Relaxed crystal structures

SiP3H (R3), relaxed in r2SCAN:
{"group": "R3", "cell": {"a": 7.923, "c": 4.878}, "sites": [["Si", "3a", 0, 0, 0], ["H", "3a", 0, 0, 0.6974], ["P", "9b", 0.2119, 0.9049, 0.1462]]}

P (I213), relaxed in r2SCAN:
{"group": "I2_13", "cell": {"a": 5.38}, "sites": [["P", "8a", 0.0484, 0.0484, 0.0484]]}

Si8H3Br3 (P63), relaxed in r2SCAN:
{"group": "P6_3", "cell": {"a": 10.465, "c": 6.486}, "sites": [["Si", "6c", 0.4896, 0.1009, 0.064], ["Si", "6c", 0.4939, 0.0993, 0.4293], ["Si", "2b", "1/3", "2/3", 0.0645], ["Si", "2b", "1/3", "2/3", 0.4315], ["H", "6c", 0.3426, 0.0782, 1.0074], ["Br", "6c", 0.2716, 0.0619, 0.5335]]}

Si3P3H (Pnma), relaxed in r2SCAN:
{"group": "Pbnm", "cell": {"a": 16.928, "b": 9.933, "c": 3.527}, "sites": [["Si", "4c", 0.9351, 0.1652, 0.25], ["Si", "4c", 0.1099, 0.0585, 0.75], ["Si", "4c", 0.7725, 0.3115, 0.75], ["P", "4c", 0.9057, 0.2989, 0.75], ["P", "4c", 0.0689, 0.1827, 0.25], ["P", "4c", 0.7448, 0.4453, 0.25], ["H", "4c", 0.7309, 0.1809, 0.75]]}

Si14CP12H4 (Cm), relaxed in r2SCAN:
{"group": "Cm", "cell": {"a": 20.234, "b": 19.186, "c": 3.554, "beta": 90.01}, "sites": [["Si", "2a", 0.0368, 0, 0.25], ["Si", "2a", 0.9614, 0, 0.7499], ["Si", "4b", 0.104, 0.1045, 0.2501], ["Si", "4b", 0.8944, 0.1047, 0.7498], ["Si", "4b", 0.2399, 0.1579, 0.7502], ["Si", "4b", 0.7585, 0.1581, 0.2498], ["Si", "4b", 0.1576, 0.2427, 0.7501], ["Si", "4b", 0.8408, 0.243, 0.2499], ["P", "4b", 0.2168, 0.0884, 0.2502], ["P", "4b", 0.7816, 0.0886, 0.7497], ["P", "4b", 0.0703, 0.1698, 0.75], ["P", "4b", 0.928, 0.17, 0.2499], ["P", "4b", 0.1493, 0.3161, 0.2502], ["P", "4b", 0.8491, 0.3165, 0.75], ["C", "2a", 0.597, 0, 0.8653], ["H", "2a", 0.6409, 0, 1.0422], ["H", "2a", 0.5533, 0, 1.0427], ["H", "4b", 0.597, 0.0462, 0.6882]]}

Si5As3H3 (P63), relaxed in r2SCAN:
{"group": "P6_3", "cell": {"a": 9.713, "c": 6.099}, "sites": [["Si", "6c", 0.4745, 0.0837, 0.064], ["As", "6c", 0.4349, 0.0909, 0.4494], ["Si", "2b", "1/3", "2/3", 0.0467], ["Si", "2b", "1/3", "2/3", 0.434], ["H", "6c", 0.317, 0.0393, 0.9673]]}

Si11As6H6F4 (P3), relaxed in r2SCAN:
{"group": "P3", "cell": {"a": 9.936, "c": 6.129}, "sites": [["Si", "3d", 0.4841, 0.0845, 0.064], ["Si", "3d", 0.521, 0.9115, 0.5663], ["As", "3d", 0.4453, 0.0917, 0.4483], ["As", "3d", 0.5596, 0.9034, 0.9487], ["Si", "1b", "1/3", "2/3", 0.0487], ["Si", "1b", "1/3", "2/3", 0.4348], ["Si", "1c", "2/3", "1/3", 0.5495], ["Si", "1c", "2/3", "1/3", 0.9359], ["H", "3d", 0.3313, 0.0435, 0.9667], ["H", "3d", 0.6739, 0.9491, 0.4738], ["Si", "1a", 0, 0, 0.2979], ["F", "1a", 0, 0, 0.5523], ["F", "3d", 0.1655, 0.1152, 0.2096]]}

Si19As6H6F4 (P3), relaxed in r2SCAN:
{"group": "P3", "cell": {"a": 11.367, "c": 6.222}, "sites": [["Si", "1a", 0, 0, 0], ["Si", "3d", 0.1093, 0.5471, 0.6196], ["Si", "3d", 0.1179, 0.5522, 0.2384], ["Si", "3d", 0.2148, 0.7704, 0.7509], ["Si", "3d", 0.4456, 0.2304, 0.2549], ["Si", "3d", 0.547, 0.1095, 0.1202], ["Si", "3d", 0.5524, 0.1183, 0.7394], ["As", "3d", 0.2027, 0.7821, 0.1336], ["As", "3d", 0.4209, 0.218, 0.636], ["H", "3d", 0.1378, 0.8347, 0.6674], ["H", "3d", 0.3031, 0.1658, 0.1782], ["F", "1a", 0, 0, 0.2507], ["F", "3d", 0.1369, 0.0183, 0.9137]]}

Si7P9H3 (P3), relaxed in r2SCAN:
{"group": "P3", "cell": {"a": 9.269, "c": 5.837}, "sites": [["Si", "3d", 0.4601, 0.075, 0.064], ["P", "3d", 0.5559, 0.9178, 0.552], ["P", "3d", 0.4458, 0.0771, 0.4539], ["P", "3d", 0.5578, 0.9093, 0.9405], ["Si", "1b", "1/3", "2/3", 0.0435], ["Si", "1b", "1/3", "2/3", 0.4512], ["Si", "1c", "2/3", "1/3", 0.5352], ["Si", "1c", "2/3", "1/3", 0.9352], ["H", "3d", 0.2914, 0.0288, 0.9795]]}

Si5P3H3 (P63), relaxed in r2SCAN:
{"group": "P6_3", "cell": {"a": 9.529, "c": 5.961}, "sites": [["Si", "6c", 0.4679, 0.0804, 0.064], ["P", "6c", 0.4501, 0.0917, 0.4438], ["Si", "2b", "1/3", "2/3", 0.0355], ["Si", "2b", "1/3", "2/3", 0.4302], ["H", "6c", 0.3054, 0.039, 0.9773]]}

Si5As6H2 (I-43m), relaxed in r2SCAN:
{"group": "I-43m", "cell": {"a": 10.506}, "sites": [["Si", "12d", 0.25, 0.5, 0], ["Si", "8c", 0.2593, 0.2593, 0.2593], ["As", "24g", 0.1155, 0.1155, 0.3595], ["H", "8c", 0.3411, 0.3411, 0.3411]]}

Si5P6H2 (I-43m), relaxed in r2SCAN:
{"group": "I-43m", "cell": {"a": 10.088}, "sites": [["Si", "12d", 0.25, 0.5, 0], ["Si", "8c", 0.2591, 0.2591, 0.2591], ["P", "24g", 0.118, 0.118, 0.3633], ["H", "8c", 0.3442, 0.3442, 0.3442]]}
